Relaxed structures from a DFT study of interstitial O in GaN (P63mc)

They can include metastable forms and reference structures, such as a clean host or a free molecule. Learned potentials proposed many of the starting structures, and made any amorphous part.

A periodic cell (Ga150N150O, charge +1, net moment 1 μB), relaxed in DD-r2SCAN (18.4% exact exchange):
301
Lattice="15.8551 0 0 -7.9275 13.7309 0 0 0 15.4707" pbc="T T T"
Ga 0 1.832 0.002
Ga 3.169 1.832 0.003
Ga 6.337 1.827 0.004
Ga 9.51 1.828 -0.001
Ga 12.68 1.829 0.003
Ga -1.581 4.574 -0.001
Ga 1.584 4.577 0.002
Ga 4.748 4.576 0.006
Ga 7.915 4.556 0.035
Ga 11.093 4.567 0.008
Ga -3.165 7.333 0.008
Ga -0.001 7.327 0.003
Ga 3.155 7.328 0.008
Ga 6.3 7.339 0.044
Ga -4.744 10.09 0.036
Ga -1.585 10.073 -0.001
Ga 1.578 10.074 0
Ga 4.74 10.079 0.005
Ga 7.893 10.098 0.044
Ga -6.346 12.822 0.006
Ga -3.17 12.821 0.004
Ga -0.004 12.817 0.001
Ga 3.163 12.819 0
Ga 6.33 12.827 0.008
N -0.001 1.831 1.944
N 3.17 1.831 1.946
N 6.339 1.831 1.946
N 9.51 1.831 1.941
N 12.681 1.831 1.943
N -1.585 4.576 1.939
N 1.585 4.578 1.944
N 4.754 4.578 1.948
N 11.096 4.581 1.942
N -3.176 7.323 1.942
N -0.002 7.326 1.943
N 3.165 7.326 1.949
N 9.51 7.325 1.931
N -1.587 10.071 1.941
N 1.581 10.072 1.944
N 4.748 10.074 1.948
N -6.345 12.817 1.948
N -3.173 12.817 1.946
N -0.004 12.817 1.944
N 3.166 12.818 1.944
N 6.336 12.819 1.949
N 7.923 4.572 1.966
N 6.329 7.33 1.973
N -4.755 10.075 1.966
N 7.914 10.077 1.973
Ga 1.585 0.918 2.581
Ga 4.755 0.916 2.582
Ga 7.925 0.915 2.579
Ga 11.095 0.915 2.578
Ga 14.268 0.919 2.58
Ga 0.001 3.661 2.577
Ga 3.168 3.661 2.581
Ga 6.333 3.657 2.588
Ga 9.511 3.656 2.58
Ga 12.688 3.66 2.572
Ga -1.583 6.405 2.572
Ga 1.582 6.407 2.58
Ga 4.743 6.405 2.59
Ga 7.923 6.41 2.581
Ga 11.093 6.411 2.578
Ga -3.167 9.158 2.58
Ga -0.002 9.156 2.578
Ga 3.164 9.157 2.582
Ga 6.326 9.163 2.597
Ga 9.508 9.157 2.581
Ga -4.758 11.91 2.588
Ga -1.587 11.902 2.579
Ga 1.582 11.902 2.579
Ga 4.75 11.905 2.582
Ga 7.923 11.913 2.59
N 1.587 0.915 4.524
N 4.756 0.915 4.525
N 7.926 0.916 4.523
N 11.097 0.915 4.521
N 14.271 0.915 4.522
N 0.003 3.66 4.52
N 3.171 3.66 4.524
N 6.338 3.659 4.528
N 9.512 3.656 4.518
N 12.69 3.657 4.511
N -1.579 6.404 4.511
N 1.586 6.407 4.522
N 4.752 6.405 4.53
N 7.928 6.409 4.528
N 11.099 6.407 4.523
N -3.167 9.158 4.518
N -0.001 9.155 4.521
N 3.169 9.155 4.525
N 6.335 9.158 4.534
N 9.512 9.153 4.528
N -4.757 11.904 4.528
N -1.587 11.901 4.523
N 1.584 11.901 4.522
N 4.754 11.901 4.525
N 7.927 11.905 4.53
Ga -1.581 4.574 5.148
Ga 7.926 4.571 5.147
Ga 11.102 4.562 5.133
Ga -3.157 7.327 5.133
Ga -4.752 10.073 5.147
Ga 0.001 1.83 5.155
Ga 3.171 1.831 5.158
Ga 6.341 1.829 5.16
Ga 9.512 1.826 5.156
Ga 12.685 1.827 5.151
Ga 1.587 4.576 5.155
Ga 4.754 4.575 5.161
Ga 0.004 7.324 5.151
Ga 3.168 7.325 5.158
Ga 6.334 7.325 5.151
Ga 9.513 7.323 5.155
Ga -1.582 10.072 5.156
Ga 1.584 10.071 5.156
Ga 4.749 10.073 5.163
Ga 7.922 10.075 5.151
Ga -6.342 12.819 5.161
Ga -3.17 12.817 5.16
Ga -0.001 12.816 5.156
Ga 3.168 12.816 5.156
Ga 6.339 12.817 5.158
N 0.004 1.828 7.099
N 3.173 1.829 7.102
N 6.343 1.829 7.104
N 9.513 1.828 7.101
N 12.688 1.821 7.095
N 11.108 4.547 7.071
N -1.579 4.573 7.092
N 1.59 4.575 7.099
N 4.759 4.576 7.105
N 7.929 4.567 7.093
N -3.141 7.33 7.071
N 0.01 7.324 7.095
N 3.172 7.325 7.102
N 6.335 7.327 7.097
N 9.522 7.318 7.12
N -4.748 10.073 7.093
N -1.583 10.07 7.101
N 1.585 10.071 7.101
N 4.755 10.07 7.107
N 7.921 10.073 7.097
N -6.34 12.814 7.105
N -3.169 12.815 7.104
N 0 12.815 7.101
N 3.17 12.815 7.101
N 6.341 12.813 7.102
Ga 11.154 6.375 7.644
Ga 1.588 0.915 7.735
Ga 4.757 0.915 7.735
Ga 7.928 0.913 7.734
Ga 11.1 0.913 7.731
Ga 14.274 0.912 7.73
Ga 12.698 3.648 7.721
Ga 0.007 3.657 7.73
Ga 3.173 3.659 7.735
Ga 6.341 3.657 7.736
Ga 9.517 3.657 7.726
Ga -1.567 6.402 7.721
Ga 1.59 6.405 7.73
Ga 4.751 6.406 7.734
Ga 7.903 6.392 7.694
Ga -3.165 9.153 7.726
Ga 0.003 9.154 7.731
Ga 3.168 9.155 7.735
Ga 6.338 9.156 7.735
Ga 9.514 9.183 7.694
Ga -4.753 11.903 7.736
Ga -1.583 11.9 7.734
Ga 1.585 11.9 7.733
Ga 4.754 11.902 7.735
Ga 7.926 11.905 7.734
N 11.183 6.359 9.575
N 1.591 0.911 9.68
N 4.759 0.914 9.68
N 7.929 0.917 9.68
N 11.099 0.916 9.677
N 14.278 0.91 9.673
N 12.705 3.644 9.667
N 0.012 3.655 9.675
N 3.178 3.659 9.68
N 6.35 3.666 9.685
N 9.518 3.667 9.678
N -1.561 6.398 9.667
N 1.594 6.403 9.673
N 4.759 6.407 9.679
N 7.921 6.407 9.662
N -3.174 9.147 9.678
N -0.001 9.153 9.677
N 3.169 9.155 9.68
N 6.341 9.155 9.685
N 9.511 9.16 9.662
N -4.757 11.891 9.685
N -1.586 11.898 9.68
N 1.583 11.901 9.678
N 4.754 11.901 9.68
N 7.929 11.898 9.679
Ga 9.575 7.287 9.937
Ga 0.005 1.826 10.31
Ga 3.174 1.829 10.312
Ga 6.344 1.829 10.309
Ga 9.514 1.83 10.311
Ga 12.692 1.817 10.303
Ga -1.57 4.568 10.303
Ga 1.592 4.575 10.31
Ga 4.758 4.577 10.314
Ga 7.934 4.579 10.314
Ga 11.123 4.553 10.285
Ga -3.138 7.314 10.285
Ga 0.016 7.322 10.303
Ga 3.17 7.325 10.308
Ga 6.333 7.329 10.315
Ga -4.755 10.062 10.314
Ga -1.584 10.069 10.311
Ga 1.583 10.072 10.311
Ga 4.749 10.074 10.315
Ga 7.917 10.074 10.315
Ga -6.342 12.814 10.314
Ga -3.169 12.814 10.309
Ga -0.001 12.816 10.312
Ga 3.167 12.816 10.311
Ga 6.34 12.815 10.308
O 10.016 7.032 11.803
N 12.69 1.805 12.248
N 11.146 4.506 12.241
N -3.086 7.317 12.241
N 0.025 7.331 12.248
N 0.003 1.826 12.256
N 3.173 1.829 12.257
N 6.341 1.827 12.255
N 9.508 1.84 12.257
N -1.57 4.568 12.254
N 1.591 4.576 12.256
N 4.754 4.578 12.262
N 7.924 4.588 12.267
N 3.144 7.334 12.252
N 6.252 7.339 12.262
N -4.768 10.067 12.267
N -1.596 10.068 12.257
N 1.575 10.077 12.256
N 4.736 10.081 12.26
N 7.869 10.139 12.262
N -6.344 12.817 12.262
N -3.169 12.818 12.255
N -0.005 12.818 12.257
N 3.159 12.821 12.256
N 6.319 12.833 12.252
N 9.077 7.575 12.584
Ga 1.59 0.919 12.893
Ga 4.756 0.915 12.892
Ga 7.927 0.915 12.892
Ga 11.093 0.915 12.889
Ga 14.272 0.916 12.893
Ga 6.327 3.641 12.896
Ga 12.728 3.605 12.89
Ga 0.015 3.653 12.89
Ga 3.17 3.656 12.893
Ga 9.518 3.664 12.898
Ga 11.381 6.244 12.929
Ga -1.514 6.398 12.89
Ga 1.586 6.405 12.893
Ga 4.69 6.407 12.9
Ga -3.171 9.148 12.898
Ga -0.003 9.159 12.889
Ga 3.154 9.161 12.893
Ga 6.308 9.173 12.906
Ga -4.746 11.923 12.896
Ga -1.586 11.901 12.892
Ga 1.578 11.904 12.891
Ga 4.741 11.911 12.893
Ga 7.894 11.958 12.9
Ga 7.682 6.327 13.007
Ga 9.46 9.407 13.007
N 1.584 0.918 14.837
N 4.754 0.917 14.836
N 7.924 0.918 14.835
N 11.095 0.92 14.833
N 14.267 0.922 14.837
N 0.001 3.661 14.833
N 3.168 3.661 14.837
N 6.336 3.66 14.839
N 9.506 3.669 14.839
N 12.683 3.664 14.833
N -1.589 6.407 14.833
N 1.578 6.407 14.837
N 4.738 6.409 14.845
N 11.088 6.414 14.804
N -3.181 9.156 14.839
N -0.006 9.154 14.833
N 3.162 9.156 14.837
N -4.758 11.906 14.839
N -1.59 11.902 14.835
N 1.58 11.903 14.836
N 4.75 11.907 14.837
N 7.917 11.915 14.845
N 7.877 6.394 14.908
N 6.333 9.159 14.85
N 9.5 9.204 14.908
Ga 9.489 7.337 15.456

A periodic cell (Ga150N150O), relaxed in DD-r2SCAN (18.4% exact exchange):
301
Lattice="15.8551 0 0 -7.9275 13.7309 0 0 0 15.4707" pbc="T T T"
Ga -0.005 1.833 -0.001
Ga 3.165 1.836 0.002
Ga 6.34 1.832 0
Ga 9.514 1.834 -0.001
Ga 12.682 1.832 -0.001
Ga 1.587 4.571 0
Ga 4.758 4.576 0
Ga 7.928 4.577 0
Ga 11.096 4.575 -0.001
Ga -3.179 7.309 0.029
Ga 0.009 7.304 0.024
Ga 3.177 7.319 -0.001
Ga 6.344 7.322 0
Ga 9.511 7.324 0
Ga -4.785 10.079 0.037
Ga 1.607 10.071 0.024
Ga 4.763 10.071 0
Ga 7.92 10.072 0.002
Ga -6.351 12.82 -0.001
Ga -3.194 12.835 0.037
Ga 0.008 12.829 0.029
Ga 6.338 12.818 -0.001
N -0.003 1.832 1.944
N 3.167 1.833 1.946
N 6.341 1.832 1.945
N 9.513 1.833 1.944
N 12.682 1.832 1.944
N -1.587 4.571 1.941
N 1.585 4.572 1.943
N 4.757 4.576 1.945
N 7.927 4.577 1.945
N 11.097 4.575 1.944
N 3.176 7.32 1.941
N 6.343 7.323 1.945
N 9.511 7.323 1.945
N -1.585 10.069 1.937
N 4.761 10.072 1.943
N 7.923 10.072 1.946
N -6.351 12.82 1.944
N 3.175 12.819 1.94
N 6.339 12.818 1.944
N -3.175 7.314 1.965
N 0.002 7.312 1.961
N -4.771 10.077 1.972
N 1.596 10.073 1.961
N -3.185 12.824 1.972
N 0.006 12.823 1.965
Ga 1.581 0.918 2.579
Ga 4.753 0.926 2.585
Ga 7.928 0.924 2.582
Ga 11.098 0.917 2.578
Ga 14.267 0.917 2.578
Ga -0.001 3.661 2.578
Ga 3.171 3.662 2.579
Ga 6.342 3.662 2.579
Ga 9.513 3.662 2.579
Ga 12.682 3.661 2.578
Ga -1.587 6.397 2.578
Ga 1.595 6.401 2.575
Ga 4.759 6.406 2.578
Ga 7.927 6.407 2.579
Ga 11.091 6.403 2.582
Ga 3.181 9.149 2.575
Ga -3.171 9.156 2.568
Ga -0.001 9.154 2.567
Ga 6.342 9.154 2.579
Ga 9.502 9.151 2.585
Ga -4.771 11.908 2.589
Ga -1.588 11.899 2.568
Ga 1.593 11.907 2.578
Ga 4.756 11.901 2.578
Ga 7.923 11.902 2.579
N 1.583 0.918 4.524
N 4.755 0.925 4.525
N 7.927 0.924 4.523
N 11.098 0.917 4.523
N 14.268 0.916 4.523
N -0.001 3.661 4.523
N 3.172 3.661 4.523
N 6.343 3.663 4.524
N 9.512 3.662 4.524
N 12.682 3.661 4.523
N -1.59 6.397 4.514
N 1.598 6.399 4.513
N 4.76 6.406 4.522
N 7.927 6.406 4.524
N 11.091 6.403 4.523
N 3.184 9.147 4.513
N 9.504 9.15 4.525
N -3.175 9.153 4.519
N 0.004 9.152 4.517
N 6.343 9.153 4.523
N -4.767 11.906 4.526
N -1.587 11.904 4.519
N 1.592 11.909 4.514
N 4.756 11.9 4.523
N 7.924 11.901 4.524
Ga -3.173 7.314 5.137
Ga 0.004 7.305 5.12
Ga -4.767 10.073 5.138
Ga -1.587 10.07 5.137
Ga 1.603 10.075 5.12
Ga -3.179 12.823 5.138
Ga 0.006 12.821 5.137
Ga -0.003 1.832 5.158
Ga 3.168 1.833 5.159
Ga 6.342 1.834 5.16
Ga 9.514 1.833 5.159
Ga 12.683 1.831 5.158
Ga -1.587 4.573 5.159
Ga 1.587 4.574 5.156
Ga 4.757 4.576 5.157
Ga 7.927 4.577 5.158
Ga 11.097 4.575 5.159
Ga 3.175 7.321 5.155
Ga 6.343 7.322 5.157
Ga 9.51 7.321 5.16
Ga 4.76 10.069 5.156
Ga 7.924 10.071 5.159
Ga -6.35 12.82 5.16
Ga 3.174 12.818 5.159
Ga 6.34 12.817 5.158
N -0.003 1.832 7.102
N 3.167 1.832 7.102
N 6.342 1.83 7.104
N 9.514 1.832 7.104
N 12.682 1.831 7.102
N -1.587 4.575 7.103
N 1.587 4.571 7.1
N 4.758 4.576 7.102
N 7.928 4.577 7.103
N 11.098 4.575 7.104
N -3.173 7.307 7.079
N 0.006 7.286 7.051
N 3.173 7.322 7.099
N 6.343 7.322 7.102
N 9.514 7.323 7.104
N -4.775 10.077 7.079
N -1.584 10.068 7.095
N 1.62 10.082 7.051
N 4.763 10.071 7.1
N 7.924 10.072 7.102
N -6.348 12.819 7.104
N -3.187 12.827 7.079
N 0.013 12.825 7.079
N 3.172 12.818 7.103
N 6.34 12.817 7.102
Ga 0.057 9.121 7.609
Ga 1.582 0.918 7.737
Ga 4.752 0.921 7.733
Ga 7.93 0.917 7.737
Ga 11.099 0.915 7.737
Ga 14.267 0.916 7.736
Ga -0.001 3.662 7.736
Ga 3.172 3.661 7.735
Ga 6.343 3.662 7.737
Ga 9.513 3.661 7.737
Ga 12.684 3.661 7.737
Ga -1.582 6.409 7.726
Ga 1.589 6.4 7.731
Ga 4.758 6.407 7.735
Ga 7.928 6.407 7.737
Ga 11.098 6.404 7.737
Ga -3.207 9.136 7.664
Ga 3.179 9.154 7.731
Ga 6.343 9.153 7.735
Ga 9.506 9.155 7.733
Ga -4.762 11.903 7.728
Ga -1.588 11.939 7.664
Ga 1.586 11.896 7.726
Ga 4.756 11.9 7.736
Ga 7.923 11.902 7.737
N 0.086 9.104 9.506
N -3.206 9.147 9.611
N -1.597 11.933 9.611
N 1.582 0.917 9.681
N 4.754 0.916 9.677
N 7.926 0.907 9.683
N 11.096 0.912 9.682
N 14.267 0.917 9.68
N -0.002 3.665 9.68
N 3.173 3.66 9.678
N 6.344 3.659 9.681
N 9.514 3.661 9.681
N 12.685 3.665 9.682
N -1.582 6.421 9.677
N 1.591 6.401 9.676
N 4.761 6.405 9.679
N 7.931 6.407 9.681
N 11.105 6.413 9.683
N 3.18 9.153 9.676
N 6.344 9.152 9.678
N 9.511 9.156 9.677
N -4.76 11.902 9.676
N 1.576 11.89 9.677
N 4.753 11.9 9.68
N 7.924 11.902 9.681
Ga -1.553 10.05 9.868
Ga -0.004 1.834 10.314
Ga 3.168 1.832 10.312
Ga 6.341 1.828 10.313
Ga 9.511 1.828 10.313
Ga 12.681 1.832 10.314
Ga -1.585 4.587 10.313
Ga 1.587 4.576 10.311
Ga 4.758 4.575 10.313
Ga 7.929 4.576 10.314
Ga 11.1 4.58 10.313
Ga -3.163 7.341 10.314
Ga 0.009 7.341 10.304
Ga 3.174 7.321 10.31
Ga 6.344 7.322 10.313
Ga 9.515 7.325 10.313
Ga -4.759 10.073 10.309
Ga 1.574 10.052 10.304
Ga 4.758 10.068 10.311
Ga 7.925 10.071 10.312
Ga -6.346 12.818 10.315
Ga -3.176 12.816 10.309
Ga -0.011 12.8 10.314
Ga 3.162 12.81 10.313
Ga 6.337 12.817 10.314
O -1.045 9.757 11.575
N -0.007 1.834 12.258
N 3.16 1.838 12.256
N 6.34 1.831 12.26
N 9.511 1.83 12.257
N 12.68 1.833 12.258
N -1.589 4.587 12.259
N 1.589 4.565 12.256
N 4.759 4.574 12.258
N 7.929 4.576 12.258
N 11.098 4.578 12.257
N -3.172 7.342 12.263
N 0.028 7.293 12.264
N 3.181 7.317 12.259
N 6.346 7.322 12.258
N 9.512 7.324 12.26
N -4.795 10.073 12.256
N 1.626 10.06 12.264
N 4.769 10.072 12.256
N 7.916 10.074 12.256
N -6.349 12.819 12.26
N -3.194 12.846 12.256
N -0.017 12.807 12.263
N 3.161 12.814 12.259
N 6.336 12.82 12.258
N -1.719 10.146 12.784
Ga 1.578 0.919 12.891
Ga 4.741 0.937 12.894
Ga 7.929 0.918 12.892
Ga 11.096 0.914 12.89
Ga 14.265 0.918 12.891
Ga -0.003 3.665 12.889
Ga 3.172 3.661 12.892
Ga 6.344 3.661 12.892
Ga 9.513 3.661 12.891
Ga 12.684 3.664 12.89
Ga -1.58 6.421 12.896
Ga 1.604 6.384 12.895
Ga 4.764 6.403 12.891
Ga 7.929 6.405 12.892
Ga 11.097 6.405 12.892
Ga 3.2 9.15 12.895
Ga 6.343 9.153 12.892
Ga 9.486 9.156 12.894
Ga -4.764 11.904 12.897
Ga 1.577 11.888 12.896
Ga 4.752 11.901 12.889
Ga 7.92 11.904 12.891
Ga -3.286 9.126 12.992
Ga 0.112 9.089 12.964
Ga -1.619 12.013 12.992
N 1.581 0.919 14.836
N 4.749 0.924 14.84
N 7.929 0.919 14.838
N 11.097 0.916 14.835
N 14.266 0.917 14.836
N -0.001 3.663 14.834
N 3.173 3.662 14.836
N 6.343 3.662 14.837
N 9.512 3.662 14.835
N 12.682 3.662 14.835
N -1.587 6.413 14.844
N 1.594 6.398 14.841
N 4.762 6.405 14.835
N 7.928 6.406 14.837
N 11.096 6.404 14.838
N 3.183 9.151 14.841
N 6.342 9.152 14.836
N 9.501 9.156 14.84
N -4.762 11.903 14.845
N 1.58 11.898 14.844
N 4.755 11.9 14.834
N 7.922 11.902 14.836
N -3.22 9.14 14.923
N 0.039 9.131 14.897
N -1.598 11.949 14.923
Ga -1.583 10.068 15.439
Ga -1.587 4.576 15.467
Ga 3.171 12.817 15.467

A periodic cell (Ga150N150O, charge -2), relaxed in DD-r2SCAN (18.4% exact exchange):
301
Lattice="15.8551 0 0 -7.9275 13.7309 0 0 0 15.4707" pbc="T T T"
Ga -1.657 4.618 0.048
Ga 4.827 4.618 0.048
Ga 7.94 4.577 0
Ga 11.084 4.577 0
Ga -3.178 7.335 0
Ga 6.348 7.335 0
Ga 9.512 7.323 0.002
Ga -4.75 10.058 0
Ga 7.92 10.058 0
Ga -6.343 12.734 0.048
N -0.003 1.83 1.939
N 3.172 1.83 1.939
N 6.344 1.833 1.942
N 9.512 1.832 1.945
N 12.681 1.833 1.942
N 1.585 4.579 1.939
N 7.936 4.58 1.949
N 11.089 4.58 1.949
N -3.179 7.33 1.949
N -0.004 7.324 1.942
N 3.173 7.324 1.942
N 6.349 7.33 1.949
N -4.755 10.06 1.949
N -1.587 10.069 1.945
N 1.585 10.071 1.942
N 4.757 10.069 1.945
N 7.925 10.06 1.949
N -3.172 12.813 1.942
N 0.001 12.815 1.942
N 3.169 12.815 1.942
N 6.342 12.813 1.942
N -1.623 4.598 1.994
N 4.793 4.598 1.994
N 9.512 7.323 1.951
N -6.343 12.773 1.994
Ga 1.585 0.908 2.542
Ga -0.007 3.665 2.542
Ga 3.177 3.665 2.542
Ga 4.747 0.921 2.561
Ga 7.924 0.916 2.571
Ga 11.1 0.916 2.571
Ga 14.278 0.921 2.561
Ga 6.355 3.66 2.589
Ga 9.512 3.662 2.582
Ga 12.67 3.66 2.589
Ga -1.592 6.42 2.589
Ga 1.585 6.398 2.561
Ga 4.761 6.42 2.589
Ga 7.928 6.408 2.582
Ga 11.097 6.408 2.582
Ga -3.172 9.154 2.582
Ga 0 9.152 2.571
Ga 3.17 9.152 2.571
Ga 6.341 9.154 2.582
Ga 9.512 9.153 2.582
Ga -4.749 11.889 2.589
Ga -1.588 11.902 2.571
Ga 1.585 11.9 2.574
Ga 4.757 11.902 2.571
Ga 7.919 11.889 2.589
N 1.585 0.91 4.505
N 4.762 0.912 4.513
N 7.93 0.914 4.517
N 11.095 0.914 4.517
N 14.263 0.912 4.513
N -0.005 3.664 4.505
N 3.175 3.664 4.505
N 6.352 3.66 4.531
N 9.512 3.662 4.528
N 12.673 3.66 4.531
N -1.59 6.418 4.531
N 1.585 6.415 4.513
N 4.759 6.418 4.531
N 7.928 6.408 4.53
N 11.097 6.408 4.53
N -3.172 9.154 4.528
N -0.001 9.158 4.517
N 3.17 9.158 4.517
N 6.341 9.154 4.528
N 9.512 9.153 4.53
N -4.75 11.892 4.531
N -1.583 11.898 4.517
N 1.585 11.9 4.52
N 4.753 11.898 4.517
N 7.92 11.892 4.531
Ga 0.001 1.832 5.129
Ga 3.169 1.832 5.129
Ga 6.343 1.829 5.149
Ga 12.682 1.829 5.149
Ga -1.586 4.577 5.141
Ga 1.585 4.575 5.129
Ga 4.756 4.577 5.141
Ga 0 7.325 5.149
Ga 3.17 7.325 5.149
Ga -6.343 12.816 5.141
Ga -3.169 12.815 5.149
Ga 6.339 12.815 5.149
Ga 9.512 1.83 5.155
Ga 7.928 4.577 5.165
Ga 11.096 4.577 5.165
Ga -3.172 7.325 5.165
Ga 6.342 7.325 5.165
Ga 9.512 7.323 5.163
Ga -4.756 10.068 5.165
Ga -1.585 10.07 5.155
Ga 1.585 10.07 5.152
Ga 4.755 10.07 5.155
Ga 7.926 10.068 5.165
Ga -0.001 12.816 5.152
Ga 3.17 12.816 5.152
N -0.005 1.828 7.072
N 3.175 1.828 7.072
N 6.349 1.833 7.089
N 9.512 1.831 7.099
N 12.675 1.833 7.089
N -1.591 4.58 7.085
N 1.585 4.582 7.072
N 4.761 4.58 7.085
N 7.929 4.578 7.108
N 11.096 4.578 7.108
N -3.174 7.324 7.108
N -0.007 7.329 7.089
N 3.176 7.329 7.089
N 6.343 7.324 7.108
N 9.512 7.323 7.107
N -4.757 10.067 7.108
N -1.587 10.069 7.099
N 1.585 10.07 7.097
N 4.756 10.069 7.099
N 7.927 10.067 7.108
N -6.343 12.81 7.085
N -3.17 12.808 7.089
N 0 12.815 7.097
N 3.17 12.815 7.097
N 6.339 12.808 7.089
Ga 1.585 0.915 7.709
Ga 4.762 0.912 7.709
Ga 7.926 0.916 7.734
Ga 11.098 0.916 7.734
Ga 14.263 0.912 7.709
Ga -0.001 3.662 7.709
Ga 3.17 3.662 7.709
Ga 6.336 3.662 7.736
Ga 9.512 3.661 7.742
Ga 12.689 3.662 7.736
Ga -1.584 6.403 7.736
Ga 1.585 6.414 7.709
Ga 4.753 6.403 7.736
Ga 7.927 6.408 7.744
Ga 11.098 6.408 7.744
Ga -3.171 9.154 7.742
Ga -0.001 9.153 7.734
Ga 3.171 9.153 7.734
Ga 6.341 9.154 7.742
Ga 9.512 9.154 7.744
Ga -4.76 11.905 7.736
Ga -1.587 11.9 7.734
Ga 1.585 11.9 7.734
Ga 4.757 11.9 7.734
Ga 7.93 11.905 7.736
N 1.585 0.914 9.635
N 4.783 0.9 9.633
N 14.242 0.9 9.633
N -0.002 3.662 9.635
N 3.171 3.662 9.634
N 1.585 6.439 9.633
N 7.932 0.914 9.675
N 11.093 0.914 9.675
N 6.337 3.663 9.678
N 9.512 3.662 9.684
N 12.688 3.663 9.678
N -1.585 6.403 9.678
N 4.754 6.403 9.678
N 7.927 6.408 9.685
N 11.098 6.408 9.685
N -3.172 9.154 9.684
N -0.002 9.159 9.675
N 3.172 9.159 9.675
N 6.342 9.154 9.684
N 9.512 9.154 9.685
N -4.76 11.904 9.678
N -1.583 11.897 9.675
N 1.585 11.9 9.677
N 4.752 11.897 9.675
N 7.93 11.904 9.678
Ga -0.018 1.821 10.269
Ga 3.188 1.821 10.269
Ga 6.339 1.829 10.31
Ga 9.512 1.83 10.316
Ga 12.686 1.829 10.31
Ga -1.564 4.564 10.333
Ga 1.585 4.597 10.269
Ga 4.733 4.564 10.333
Ga 7.92 4.574 10.32
Ga 11.105 4.574 10.32
Ga -3.165 7.318 10.32
Ga 0.002 7.322 10.31
Ga 3.167 7.322 10.31
Ga 6.335 7.318 10.32
Ga 9.512 7.323 10.322
Ga -4.758 10.077 10.32
Ga -1.585 10.07 10.316
Ga 1.585 10.068 10.313
Ga 4.755 10.07 10.316
Ga 7.928 10.077 10.32
Ga -6.343 12.842 10.333
Ga -3.171 12.819 10.31
Ga -0.002 12.816 10.313
Ga 3.171 12.816 10.313
Ga 6.341 12.819 10.31
N -0.111 1.767 12.142
N 3.281 1.767 12.142
N 1.585 4.705 12.142
N 6.371 1.831 12.251
N 9.512 1.831 12.258
N 12.653 1.831 12.251
N -1.566 4.565 12.268
N 4.735 4.565 12.268
N 7.924 4.577 12.261
N 11.101 4.577 12.261
N -3.17 7.321 12.261
N -0.016 7.349 12.251
N 3.185 7.349 12.251
N 6.34 7.321 12.261
N 9.512 7.323 12.264
N -4.758 10.072 12.261
N -1.586 10.069 12.258
N 1.585 10.073 12.258
N 4.756 10.069 12.258
N 7.928 10.072 12.261
N -6.343 12.839 12.268
N -3.156 12.79 12.251
N 0.002 12.814 12.258
N 3.167 12.814 12.258
N 6.326 12.79 12.251
Ga 4.777 0.903 12.865
Ga 7.932 0.917 12.893
Ga 11.093 0.917 12.893
Ga 14.248 0.903 12.865
Ga 1.585 1.031 12.931
Ga 0.099 3.604 12.931
Ga 3.071 3.604 12.931
Ga 6.318 3.662 12.894
Ga 9.512 3.663 12.89
Ga 12.707 3.662 12.894
Ga -1.575 6.387 12.894
Ga 1.585 6.432 12.865
Ga 4.745 6.387 12.894
Ga 7.923 6.406 12.894
Ga 11.101 6.406 12.894
Ga -3.173 9.153 12.89
Ga -0.005 9.158 12.893
Ga 3.174 9.158 12.893
Ga 6.342 9.153 12.89
Ga 9.512 9.158 12.894
Ga -4.77 11.92 12.894
Ga -1.585 11.895 12.893
Ga 1.585 11.9 12.891
Ga 4.755 11.895 12.893
Ga 7.939 11.92 12.894
O 1.585 2.746 13.679
N 4.752 0.918 14.82
N 7.927 0.915 14.839
N 11.098 0.915 14.839
N 14.273 0.918 14.82
N 6.376 3.667 14.841
N 9.512 3.659 14.835
N 12.648 3.667 14.841
N -1.609 6.435 14.841
N 1.585 6.403 14.82
N 4.778 6.435 14.841
N 7.931 6.41 14.842
N 11.093 6.41 14.842
N 9.512 9.149 14.842
N -3.169 9.155 14.835
N 0 9.154 14.839
N 3.17 9.154 14.839
N 6.339 9.155 14.835
N -4.745 11.867 14.841
N -1.586 11.9 14.839
N 1.585 11.9 14.837
N 4.755 11.9 14.839
N 7.914 11.867 14.841
N 1.585 0.759 14.956
N -0.136 3.74 14.956
N 3.306 3.74 14.956
Ga 0.046 1.858 15.422
Ga 3.124 1.858 15.422
Ga 1.585 4.524 15.422
Ga 6.326 1.836 15.46
Ga 9.512 1.83 15.468
Ga 12.698 1.836 15.46
Ga 0.002 7.307 15.46
Ga 3.167 7.308 15.46
Ga -1.586 10.07 15.468
Ga 1.585 10.067 15.466
Ga 4.755 10.07 15.468
Ga -3.184 12.826 15.46
Ga -0.003 12.817 15.466
Ga 3.173 12.817 15.466
Ga 6.354 12.826 15.46
